Relaxed structures: amorphous SiO2/HfO2 with an oxide layer of 50% Gd and 50% Sn

Each slab has the added oxide between SiO2 below and HfO2 above. Learned potentials melted, quenched and relaxed it. DFT then relaxed only its middle, for up to 12 steps.

A slab (Gd4Hf24O110Si24Sn4), relaxed in r2SCAN:
166
Lattice="10.5 0 0 0 10.5 0 0 0 30" pbc="T T F"
O 8.882 0.385 5.437
O 0.942 1.291 5.531
O 6.196 0.616 5.75
O 3.593 0.827 5.664
O 0.524 9.231 5.66
O 0.556 6.672 5.892
Si 10.387 0.167 6.017
O 7.774 2.646 6.23
O 2.601 3.229 6.173
Si 7.65 1.052 6.283
Si 2.325 1.642 6.273
O 9.667 4.363 6.389
O 2.803 8.039 6.396
Si 1.197 8.036 6.512
Si 4.857 0.524 6.648
O 5.389 7.23 6.579
O 7.023 5.058 6.653
Si 8.195 3.984 7.009
O 4.294 5.002 6.984
Si 0.125 5.529 6.958
Si 5.708 5.776 7.241
Si 4.173 8.086 7.257
O 4.696 9.592 7.349
Si 2.924 4.26 7.388
O 10.269 0.291 7.628
O 1.544 5.079 7.618
O 7.701 0.554 7.835
O 2.305 1.253 7.877
O 4.858 1.587 7.906
O 9.619 6.216 8.052
O 0.794 8.129 8.11
O 8.791 8.791 8.532
Si 8.999 10.402 8.538
O 8.339 3.732 8.606
Si 3.509 1.893 8.783
O 3.242 3.494 8.793
O 5.988 5.991 8.829
O 3.883 7.493 8.751
Si 9.894 7.629 8.788
O 9.024 1.026 9.771
Si 4.933 6.777 9.818
Si 8.495 2.633 9.86
O 3.691 1.087 10.144
O 10.175 7.646 10.345
O 9.718 3.244 10.718
O 7.128 2.667 10.761
O 4.052 5.83 10.783
O 5.741 7.708 10.844
Sn 1.057 0.374 11.198
O 1.717 2.321 11.315
O 5.468 10.136 11.388
O 1.612 6.279 11.511
Si 4.288 0.691 11.591
O 9.506 5.636 11.691
Si 0.099 6.841 11.666
Si 9.768 4.104 12.073
Si 3.061 5.799 12.051
Si 5.999 8.754 12.07
O 4.972 1.99 12.308
Si 6.587 2.478 12.294
O 3.002 0.208 12.462
O 7.552 8.752 12.458
Si 1.908 3.186 12.62
O 3.171 4.239 12.588
O 0.656 4.142 12.884
O 10.421 7.808 12.93
O 7.318 1.219 13.031
O 8.818 3.376 13.148
O 0.267 0.615 13.174
O 6.344 3.803 13.196
O 3.443 6.642 13.361
O 5.075 8.576 13.407
O 7.856 6.174 13.852
Sn 8.699 7.926 13.881
Sn 9.004 1.052 14.017
O 2.155 2.394 14.021
Si 3.806 7.969 14.233
Sn 2.223 0.371 14.443
O 2.509 8.929 14.404
Gd 4.439 3.104 14.563
Hf 7.819 4.386 14.643
O 8.78 9.708 14.857
O 8.874 2.298 15.559
O 3.706 1.108 15.652
O 6.345 3.577 15.689
O 4.217 7.565 15.744
O 9.919 4.677 15.783
O 9.919 7.403 15.753
O 0.8 0.656 15.874
O 3.011 4.08 15.919
Gd 0.788 2.893 16.284
O 7.846 5.933 16.347
Si 9.501 6.043 16.544
Gd 10.142 9.447 16.657
O 5.96 0.278 16.775
Gd 7.223 2.299 17.285
O 1.983 8.554 17.514
Hf 4.246 0.932 17.717
Hf 3.692 4.198 17.733
O 5.048 5.68 17.741
Hf 3.846 7.429 17.661
O 8.509 0.376 17.791
O 5.021 2.708 17.79
O 8.239 8.058 17.887
O 2.958 9.597 17.937
O 2.339 2.53 17.971
O 2.455 5.909 18.007
Hf 6.939 6.249 18.073
O 9.847 5.98 18.179
Hf 6.813 9.69 18.195
O 7.599 4.289 18.277
O 5.697 8.006 18.257
O 10.138 2.567 18.524
O 10.426 9.501 18.948
O 5.655 0.418 19.211
Hf 9.164 4.136 19.485
Hf 9.377 0.795 19.607
Hf 9.309 7.814 19.608
O 3.234 0.78 19.734
O 3.346 4.2 19.835
O 3.343 7.713 19.777
Hf 1.904 9.441 19.769
Hf 1.813 2.509 19.89
Hf 1.937 5.945 19.929
O 7.896 6.215 19.929
O 8.057 2.399 19.991
O 7.982 9.508 20
O 0.723 4.329 20.098
O 0.764 7.548 20.171
O 0.794 0.825 20.287
O 5.365 2.51 21.143
O 5.373 5.971 21.081
O 5.322 9.428 21.241
Hf 4.427 0.73 21.519
O 8.794 4.299 21.532
O 8.828 0.697 21.612
O 8.827 7.759 21.604
O 2.803 9.448 21.63
O 2.876 2.501 21.676
Hf 4.424 4.216 21.679
O 2.924 5.974 21.707
Hf 4.407 7.716 21.671
Hf 7.308 2.483 21.945
Hf 7.307 5.987 21.945
Hf 7.308 9.484 21.948
O 6.418 0.734 22.57
O 0.393 2.475 22.602
O 6.419 4.235 22.563
O 0.392 5.98 22.604
O 6.417 7.734 22.572
O 0.392 9.478 22.613
Hf 9.83 0.732 23.318
Hf 9.832 4.233 23.305
Hf 9.83 7.733 23.314
O 3.47 0.731 23.491
Hf 2.144 2.48 23.538
O 3.472 4.234 23.49
Hf 2.145 5.981 23.54
O 3.474 7.733 23.501
Hf 2.145 9.478 23.544
O 8.616 2.482 23.665
O 8.614 5.977 23.66
O 8.613 9.479 23.671
O 1.104 0.733 24.387
O 1.105 4.228 24.378
O 1.103 7.727 24.385

A slab (Gd4Hf24O110Si24Sn4), relaxed in r2SCAN:
166
Lattice="10.5 0 0 0 10.5 0 0 0 29" pbc="T T F"
O 8.595 2.858 5.128
O 0.786 3.398 5.304
O 10.207 0.818 5.392
O 5.875 2.416 5.449
O 2.65 5.409 5.467
O 3.262 2.797 5.603
Si 10.053 2.413 5.73
O 3.583 8.041 5.676
O 1.741 9.798 5.668
O 4.184 0.282 5.888
Si 7.246 3.088 6.029
Si 2.167 3.931 6.008
Si 4.482 1.883 6.133
O 9.866 8.601 6.087
O 5.073 6.066 6.24
Si 0.245 10.005 6.202
O 7.181 4.684 6.312
Si 3.532 6.531 6.28
O 7.477 7.368 6.278
Si 3.209 9.513 6.264
Si 6.567 6.095 6.815
Si 8.673 8.107 7.11
O 10.048 2.59 7.34
O 7.49 2.323 7.438
O 2.063 4.099 7.642
O 4.572 2.184 7.723
O 2.935 6.519 7.801
O 0.291 10.341 7.793
O 3.147 9.309 7.866
O 8.343 9.506 7.905
Si 8.811 2.454 8.36
O 6.499 6.269 8.436
O 8.938 7.068 8.38
Si 2.335 5.307 8.713
Si 9.527 10.202 8.802
O 8.815 3.78 9.234
O 8.979 1.152 9.274
Si 4.689 1.76 9.277
O 4.788 0.137 9.388
Si 7.708 6.713 9.41
Si 3.494 9.634 9.428
O 0.975 5.829 9.48
O 3.322 4.913 9.92
O 3.321 2.227 9.998
O 5.973 2.392 10.088
O 9.916 9.459 10.175
O 7.778 8.041 10.289
O 3.828 8.286 10.263
O 2.33 10.389 10.291
O 7.759 5.596 10.586
Si 8.627 4.275 10.731
Si 2.402 1.352 11.046
Si 0.535 5.954 11.036
Si 9.096 8.457 11.143
O 1.019 1.997 11.437
O 10.076 4.656 11.386
O 10.168 7.255 11.448
Si 3.39 5.251 11.503
Si 6.63 2.12 11.561
O 7.112 0.603 11.69
O 8.002 3.095 11.672
O 4.596 6.291 11.719
Si 4.529 7.934 11.706
O 5.937 8.691 11.737
O 1.91 5.955 11.94
O 3.353 1.289 12.416
O 3.492 3.958 12.425
O 8.455 9.049 12.503
Si 6.929 9.707 12.524
O 5.649 2.552 12.758
Gd 10.127 2.653 13.038
O 3.74 8.334 13.045
Si 4.057 2.592 13.114
O 6.277 9.982 13.941
O 9.471 1.044 14.126
O 9.911 4.271 14.393
Gd 2.018 7.305 14.389
O 3.679 2.618 14.684
Sn 4.808 8.99 14.866
O 2.85 9.241 15.226
O 3.093 5.771 15.331
O 5.691 7.319 15.285
O 8.218 6.452 15.726
O 0.352 7.225 15.722
O 5.888 4.305 15.881
Sn 8.929 4.584 16.036
Gd 2.851 0.837 16.061
Sn 9.489 1.123 16.078
Hf 3.921 4.2 16.17
Hf 9.157 8.24 16.227
O 0.926 2.191 16.285
O 0.264 9.973 16.281
O 8.168 2.713 16.408
O 8.097 10.042 16.395
O 5.011 10.312 16.399
Hf 6.303 6.423 16.934
O 4.342 2.357 17.402
O 7.605 7.934 17.629
O 2.386 4.411 17.669
O 10.197 4.574 17.697
O 7.626 4.913 17.707
Hf 6.442 9.733 17.744
Hf 6.433 3.154 17.765
O 4.923 5.041 17.866
Gd 1.137 6.466 17.908
O 5.181 7.977 17.873
O 10.034 8.176 18.014
O 9.881 1.225 18.132
O 6.743 1.196 18.241
O 2.194 0.906 18.274
Hf 1.054 2.9 18.26
O 2.247 8.592 18.326
Sn 0.769 9.909 18.255
Hf 3.954 1.503 19.335
O 7.779 3.066 19.432
Hf 3.909 8.037 19.414
Hf 3.725 4.772 19.477
Hf 8.909 4.779 19.463
O 2.61 6.397 19.48
O 7.66 9.777 19.512
Hf 8.481 1.168 19.561
Hf 8.709 7.984 19.571
O 4.731 10.045 19.63
O 2.587 2.958 19.685
O 5.171 3.05 19.814
O 7.742 6.357 19.832
O 10.299 6.411 19.842
O 10.357 3.119 19.902
O 5 6.433 20.025
O 10.274 9.962 19.965
O 3.909 1.232 21.547
O 9.159 1.238 21.541
O 3.905 4.736 21.545
O 9.154 4.738 21.542
O 3.908 8.236 21.548
O 9.157 8.229 21.545
O 1.185 1.231 21.743
O 6.436 1.232 21.734
O 1.183 4.732 21.747
O 6.432 4.732 21.735
O 1.184 8.226 21.746
O 6.434 8.233 21.736
Hf 0.07 2.981 22.029
Hf 5.318 2.981 22.026
Hf 0.068 6.479 22.035
Hf 5.318 6.482 22.025
Hf 0.071 9.979 22.028
Hf 5.318 9.983 22.029
Hf 2.655 1.229 23.133
Hf 7.906 1.232 23.124
Hf 2.656 4.73 23.134
Hf 7.902 4.731 23.126
Hf 2.656 8.228 23.135
Hf 7.903 8.231 23.127
O 3.949 2.981 23.499
O 9.197 2.984 23.497
O 3.952 6.482 23.501
O 9.197 6.481 23.506
O 3.949 9.984 23.504
O 9.197 9.985 23.495
O 1.507 2.98 23.559
O 6.755 2.982 23.552
O 1.509 6.479 23.565
O 6.756 6.482 23.55
O 1.507 9.978 23.558
O 6.757 9.982 23.553

A slab (Gd4Hf24O110Si24Sn4), relaxed in r2SCAN:
166
Lattice="10.5 0 0 0 10.5 0 0 0 29" pbc="T T F"
O 2.804 2.815 5.227
O 8.186 3.61 5.208
O 4.209 0.537 5.438
O 5.684 2.677 5.374
O 0.268 4.088 5.548
O 9.304 6.249 5.465
O 7.726 0.898 5.592
O 0.856 7.983 5.649
Si 4.201 2.12 5.8
Si 7.235 2.443 5.883
Si 9.264 4.665 5.881
O 8.827 8.846 5.891
O 6.186 9.282 5.87
O 3.549 8.567 5.958
Si 1.425 3.113 6.119
Si 9.853 7.605 6.201
Si 4.667 9.713 6.258
Si 7.643 9.903 6.284
O 0.707 1.694 6.512
Si 2.077 8.446 6.633
O 1.689 9.894 7.238
O 4.124 2.274 7.406
O 8.797 4.752 7.436
O 7.365 2.613 7.505
O 1.978 3.761 7.504
Si 0.971 0.713 7.795
O 10.065 7.369 7.827
O 4.688 10.034 7.847
O 2.145 7.383 7.866
O 7.71 10.076 7.894
Si 2.926 2.761 8.373
Si 7.881 3.848 8.423
O 10.11 0.345 8.558
O 1.993 1.491 8.803
Si 0.854 7.152 8.83
Si 6.287 10.269 8.769
O 8.91 2.844 9.31
O 6.953 4.761 9.365
Si 8.835 1.199 9.481
O 3.752 3.438 9.52
O 7.099 0.98 9.578
O 0.652 5.851 9.818
O 1.068 8.368 9.934
O 5.983 9.156 9.885
O 3.65 8.38 10.736
Si 6.478 5.027 10.917
O 9.265 0.751 10.963
Si 3.74 4.018 10.994
O 4.859 5.164 11.006
Si 4.978 9.2 11.15
Si 2.095 8.329 11.188
O 2.248 4.42 11.323
Si 1.121 5.542 11.371
O 4.458 0.219 11.46
O 7.052 6.403 11.538
O 6.903 3.696 11.725
O 1.868 6.878 11.924
O 4.098 2.847 12.02
O 5.817 8.656 12.423
O 1.81 9.302 12.436
Si 9.549 1.025 12.524
Si 4.487 1.405 12.541
O 0.118 5.083 12.557
O 0.544 1.584 12.759
Si 6.608 7.257 12.882
O 6.046 1.491 13.055
O 8.573 2.228 13.1
Si 7.071 2.83 13.073
O 9.269 10.207 13.419
O 5.482 6.403 13.681
O 3.602 1.147 13.887
O 7.824 7.59 13.86
Si 0.532 4.97 14.172
Sn 1.771 8.314 14.182
Hf 1.571 1.535 14.425
O 6.808 3.602 14.432
O 1.66 3.805 14.458
O 0.858 6.573 14.622
O 3.57 8.271 14.89
O 1.103 10.045 14.932
Gd 5.668 0.156 15.124
O 9.69 4.74 15.08
Sn 9.5 10.326 15.418
Sn 5.029 7 15.505
O 7.724 0.701 15.567
O 10.331 1.704 15.646
Gd 8.698 6.722 15.649
Gd 8.353 2.943 15.858
Gd 3.731 3.372 15.999
O 5.857 8.73 16.215
O 2.275 1.75 16.321
O 5.294 1.817 16.344
O 4.297 5.384 16.323
O 9.801 8.59 16.326
O 6.741 6.145 16.547
Hf 0.812 1.803 17.685
O 7.253 3.071 17.741
O 1.957 3.841 17.745
O 9.668 0.295 17.845
O 9.884 3.468 17.895
O 9.449 6.536 17.872
O 1.577 10.336 17.932
O 4.317 0.051 18.041
O 1.463 7.047 17.988
O 4.305 7.218 17.983
Hf 5.601 5.512 18.149
O 4.648 3.59 18.157
Hf 0.368 8.795 18.187
Sn 5.488 8.897 18.232
Hf 5.741 1.731 18.366
Hf 0.542 5.218 18.352
O 6.861 10.359 18.399
O 6.695 7.502 18.933
O 1.947 1.874 19.412
Hf 8.415 3.41 19.417
O 7.212 5.092 19.393
Hf 2.933 0.035 19.502
Hf 8.495 0.242 19.501
Hf 3.116 3.592 19.508
Hf 8.367 6.773 19.528
Hf 2.944 7.093 19.528
O 9.434 8.759 19.739
O 1.894 5.289 19.831
O 1.791 8.776 19.806
O 7.196 1.828 19.858
O 4.408 5.408 19.924
O 4.4 1.795 19.974
O 9.72 1.804 19.993
O 9.734 5.17 19.988
O 4.361 8.832 20
O 3.251 0.043 21.614
O 8.502 0.036 21.615
O 3.247 3.531 21.611
O 8.498 3.539 21.614
O 3.252 7.037 21.61
O 8.501 7.036 21.615
O 0.528 0.036 21.812
O 5.78 0.037 21.805
O 0.526 3.537 21.81
O 5.776 3.535 21.808
O 0.528 7.035 21.804
O 5.778 7.037 21.811
Hf 4.661 1.785 22.098
Hf 9.914 1.786 22.098
Hf 4.665 5.286 22.094
Hf 9.912 5.286 22.099
Hf 4.666 8.788 22.096
Hf 9.914 8.785 22.099
Hf 2 0.036 23.2
Hf 7.249 0.036 23.198
Hf 1.999 3.535 23.197
Hf 7.247 3.535 23.198
Hf 2 7.034 23.193
Hf 7.251 7.035 23.201
O 0.851 1.787 23.626
O 3.293 1.787 23.574
O 6.1 1.785 23.624
O 8.541 1.788 23.569
O 0.853 5.288 23.623
O 3.294 5.285 23.564
O 6.102 5.286 23.623
O 8.543 5.288 23.573
O 0.853 8.783 23.624
O 3.294 8.788 23.566
O 6.103 8.789 23.626
O 8.544 8.786 23.571

A slab (Gd4Hf24O110Si24Sn4), relaxed in r2SCAN:
166
Lattice="10.5 0 0 0 10.5 0 0 0 29" pbc="T T F"
O 7.322 1.73 5.076
O 6.641 9.567 5.156
O 9.236 10.458 5.185
O 7.495 7.1 5.342
O 0.609 8.67 5.301
O 7.77 4.581 5.394
O 1.306 0.767 5.545
Si 7.697 0.242 5.628
O 10.034 6.24 5.607
O 4.83 7.526 5.744
O 2.22 6.694 5.802
Si 0.179 10.134 5.839
Si 6.352 8.117 5.888
O 3.028 2.708 6.015
Si 7.357 3.101 5.983
Si 8.454 5.959 5.984
O 4.219 4.967 6.104
Si 0.727 7.261 6.102
Si 3.73 6.478 6.368
O 5.844 3.1 6.6
Si 1.938 1.7 6.717
Si 4.263 3.494 6.771
O 8.655 2.882 6.911
O 7.672 0.173 7.263
O 0.671 2.4 7.518
O 6.643 8.289 7.471
O 0.143 10.117 7.47
O 8.443 6.073 7.617
O 0.541 7.594 7.702
O 2.887 0.908 7.803
O 3.634 6.554 7.966
Si 9.725 2.888 8.099
Si 7.491 9.409 8.271
O 3.903 3.24 8.363
Si 0.024 8.908 8.55
O 10.012 4.357 8.733
O 8.917 8.794 8.714
Si 3.613 1.766 8.98
Si 8.703 5.351 9.004
O 4.893 0.871 9.262
O 9.354 1.907 9.331
O 7.432 4.401 9.321
Si 3.564 6.596 9.622
O 6.765 9.658 9.69
O 0.691 9.079 9.976
O 2.51 5.507 10.056
O 3.126 8.106 10.141
O 2.676 2.026 10.248
O 9.055 6.394 10.198
O 5.152 6.511 10.323
Si 5.893 0.319 10.403
O 6.989 1.567 10.523
Si 8.704 1.617 10.788
Si 1.942 8.81 10.984
Sn 6.883 3.724 11.064
Gd 1.178 4.147 11.125
O 5.062 3.346 11.343
O 9.174 0.259 11.434
O 2.398 10.224 11.587
Si 2.24 1.33 11.716
O 8.584 2.969 11.702
Si 8.992 6.135 11.813
Si 5.875 6.837 11.757
O 5.129 10.376 11.774
O 0.845 2.061 11.878
O 7.238 5.737 11.914
O 10.027 5.03 12.214
O 1.447 7.878 12.213
O 6.734 8.183 12.205
O 2.934 4.439 12.467
Si 4.06 3.297 12.651
O 9.398 7.417 12.746
O 3.399 1.815 12.773
O 4.662 7.005 12.875
Gd 8.51 9.529 12.962
Si 0.428 7.864 13.511
Sn 5.258 9.147 13.492
O 5.024 3.68 13.851
O 10.423 9.296 13.993
O 6.74 10.456 14.05
Gd 2.953 5.853 14.252
O 1.094 6.939 14.579
O 1.965 4.085 14.938
O 7.048 5.605 15.077
O 4.99 8.479 15.187
O 7.433 2.545 15.444
Hf 5.973 3.934 15.565
O 7.93 8.865 15.712
Hf 6.703 0.781 15.776
O 4.415 5.365 15.935
Sn 6.751 7.325 15.91
O 5.023 1.981 16.13
Si 1.475 3.545 16.302
O 0.43 2.339 16.384
O 8.184 0.558 17.263
O 2.838 3.37 17.374
O 0.788 4.568 17.423
O 8.164 6.914 17.439
Gd 9.515 8.973 17.384
O 5.754 10.402 17.485
O 3.125 0.181 17.595
O 3.117 7.313 17.589
O 5.65 7.339 17.588
O 5.793 4.042 17.67
O 0.296 7.233 17.7
O 0.241 0.203 17.814
Hf 9.599 1.92 17.808
O 8.663 3.804 17.755
Sn 4.178 1.878 17.915
Hf 4.317 5.638 17.887
Hf 4.239 9.001 17.93
Hf 9.607 5.588 18.062
Hf 6.98 0.201 19.113
Hf 1.672 7.311 19.143
O 8.052 8.998 19.123
Hf 1.662 0.144 19.174
Hf 7.126 3.747 19.161
Hf 1.703 3.758 19.194
Hf 6.987 7.245 19.204
O 2.853 5.429 19.281
O 8.066 1.945 19.381
O 2.788 1.994 19.441
O 5.546 1.97 19.422
O 2.877 8.999 19.401
O 0.256 2.225 19.496
O 8.135 5.547 19.543
O 5.555 5.665 19.59
O 5.524 8.979 19.596
O 0.32 5.499 19.672
O 0.406 8.966 19.671
O 1.452 0.282 21.24
O 6.701 0.282 21.23
O 1.45 3.78 21.237
O 6.699 3.785 21.23
O 1.452 7.286 21.236
O 6.7 7.282 21.228
O 4.173 0.286 21.423
O 9.426 0.283 21.43
O 4.169 3.783 21.422
O 9.424 3.784 21.43
O 4.174 7.284 21.43
O 9.422 7.286 21.425
Hf 0.041 2.034 21.722
Hf 5.289 2.035 21.709
Hf 0.037 5.536 21.715
Hf 5.287 5.533 21.712
Hf 0.042 9.033 21.721
Hf 5.29 9.035 21.71
Hf 2.708 0.283 22.821
Hf 7.953 0.282 22.816
Hf 2.703 3.782 22.82
Hf 7.95 3.783 22.816
Hf 2.703 7.283 22.82
Hf 7.95 7.283 22.815
O 1.409 2.034 23.198
O 3.853 2.033 23.239
O 6.657 2.036 23.183
O 9.098 2.033 23.243
O 1.405 5.537 23.188
O 3.848 5.529 23.24
O 6.653 5.534 23.187
O 9.096 5.536 23.239
O 1.411 9.032 23.195
O 3.854 9.036 23.239
O 6.658 9.034 23.184
O 9.099 9.031 23.243

A slab (Gd4Hf24O110Si24Sn4), relaxed in r2SCAN:
166
Lattice="10.5 0 0 0 10.5 0 0 0 29" pbc="T T F"
O 2.17 0.05 5.13
O 9.89 1.242 5.089
O 4.675 0.869 5.155
O 7.197 1.579 5.332
O 4.207 8.718 5.492
O 5.341 3.475 5.61
Si 0.76 0.581 5.783
Si 3.661 10.243 5.76
Si 5.706 1.906 5.875
O 4.379 6.017 5.869
O 2.787 3.875 5.972
Si 8.631 1.666 6.082
Si 4.265 4.461 6.324
Si 4.683 7.5 6.482
O 0.191 9.733 6.489
O 0.354 4.46 6.64
O 1.183 1.843 6.708
O 8.65 3.185 6.672
O 6.298 7.531 6.744
Si 1.56 3.396 6.919
O 8.454 5.859 7.046
O 8.646 0.603 7.325
Si 9.352 4.511 7.275
O 3.704 10.429 7.385
O 5.608 1.663 7.492
Si 7.62 7.162 7.631
O 8.622 8.437 7.628
Si 9.533 9.768 7.632
O 3.813 7.754 7.838
O 4.452 4.374 7.949
Si 4.726 0.668 8.415
O 2.054 3.38 8.464
O 9.582 4.357 8.871
O 7.108 6.88 9.14
O 10.201 10.132 9.156
O 3.546 1.289 9.281
Si 3.362 7.539 9.36
O 5.798 0.14 9.519
Si 4.256 4.66 9.54
Si 2.548 2.446 9.664
O 3.327 5.969 9.735
O 10.22 6.671 9.687
O 1.979 8.22 9.745
O 5.73 4.881 10.152
Si 9.651 5.261 10.184
O 4.532 8.245 10.221
O 1.284 1.702 10.344
O 3.534 3.495 10.415
Si 0.182 0.5 10.501
Si 6.818 6.014 10.484
O 8.206 5.326 10.943
Sn 0.476 7.95 10.986
Si 5.861 0.399 11.146
O 0.212 4.596 11.221
O 9.495 1.193 11.318
O 0.958 9.922 11.492
O 4.432 0.744 11.737
O 6.987 1.425 11.662
O 6.213 6.929 11.708
Si 5.133 8.174 11.704
O 9.271 8.181 11.807
O 6.254 9.409 11.794
Si 8.395 1.346 12.526
Si 0.98 5.087 12.527
O 2.448 4.455 12.587
O 1.115 6.747 12.689
Gd 2.853 10.343 12.715
O 4.008 8.408 12.816
O 4.929 3.651 13.124
Gd 7.871 8.532 13.244
O 8.536 2.715 13.41
Si 3.404 3.476 13.419
O 8.399 0.106 13.533
O 2.766 1.977 13.622
O 0.227 4.76 13.913
O 7.015 6.838 14.368
Gd 6.611 3.444 14.454
Hf 0.747 6.548 14.968
O 2.973 10.23 15.019
O 3.153 3.864 15.094
O 9.418 7.209 15.066
O 3.088 6.479 15.287
Gd 9.803 3.191 15.388
Si 8.03 6.41 15.493
O 5.129 1.86 15.637
O 8.222 4.811 15.605
Sn 3.119 1.656 15.679
O 5.34 8.582 15.728
O 5.417 5.041 15.805
Sn 3.404 8.468 15.836
Si 3.79 5.133 15.909
O 1.319 8.21 16.028
O 1.121 1.88 16.127
O 7.758 2.337 16.123
O 0.808 5.089 16.284
O 7.52 6.864 17.032
Hf 6.423 1.487 17.217
O 7.644 10.234 17.279
Hf 6.342 8.713 17.413
O 3.579 4.99 17.524
O 10.223 10.343 17.729
O 3.122 1.67 17.773
O 9.966 3.293 17.785
Hf 6.029 5.23 17.756
O 10.082 6.968 17.845
O 5.19 10.351 17.81
O 3.056 8.609 17.868
O 5.61 3.265 18.031
O 5.256 7.026 18.027
Hf 0.952 1.605 18.136
Hf 0.891 8.635 18.07
Sn 0.774 5.101 18.241
O 1.811 3.481 18.932
O 1.801 6.704 18.933
O 7.586 1.634 19.032
O 7.624 5.048 18.997
O 1.77 10.404 19.029
Hf 3.829 3.312 19.122
Hf 8.721 10.331 19.083
Hf 8.695 6.906 19.224
O 7.553 8.556 19.198
Hf 3.744 10.389 19.2
Hf 8.685 3.27 19.325
Hf 3.72 6.948 19.284
O 4.71 5.135 19.739
O 10.055 8.638 19.745
O 10.044 1.616 19.756
O 9.993 5.104 19.797
O 4.594 1.615 19.854
O 4.591 8.665 19.879
O 3.55 3.373 21.407
O 8.801 3.367 21.403
O 3.543 6.882 21.411
O 8.795 6.877 21.404
O 3.541 10.38 21.408
O 8.791 10.377 21.402
O 0.828 3.374 21.595
O 6.078 3.375 21.595
O 0.821 6.877 21.602
O 6.07 6.878 21.605
O 0.819 10.378 21.602
O 6.069 10.376 21.604
Hf 4.957 1.627 21.89
Hf 10.207 1.626 21.887
Hf 4.961 5.124 21.892
Hf 10.212 5.122 21.886
Hf 4.954 8.628 21.896
Hf 10.206 8.627 21.888
Hf 2.294 3.374 22.99
Hf 7.545 3.372 22.986
Hf 2.292 6.877 22.993
Hf 7.545 6.875 22.989
Hf 2.29 10.378 22.992
Hf 7.542 10.375 22.988
O 1.143 1.63 23.417
O 3.585 1.627 23.365
O 6.395 1.628 23.416
O 8.835 1.621 23.361
O 1.148 5.124 23.416
O 3.589 5.126 23.361
O 6.401 5.123 23.416
O 8.84 5.121 23.355
O 1.143 8.627 23.416
O 3.583 8.632 23.368
O 6.396 8.626 23.419
O 8.835 8.627 23.359
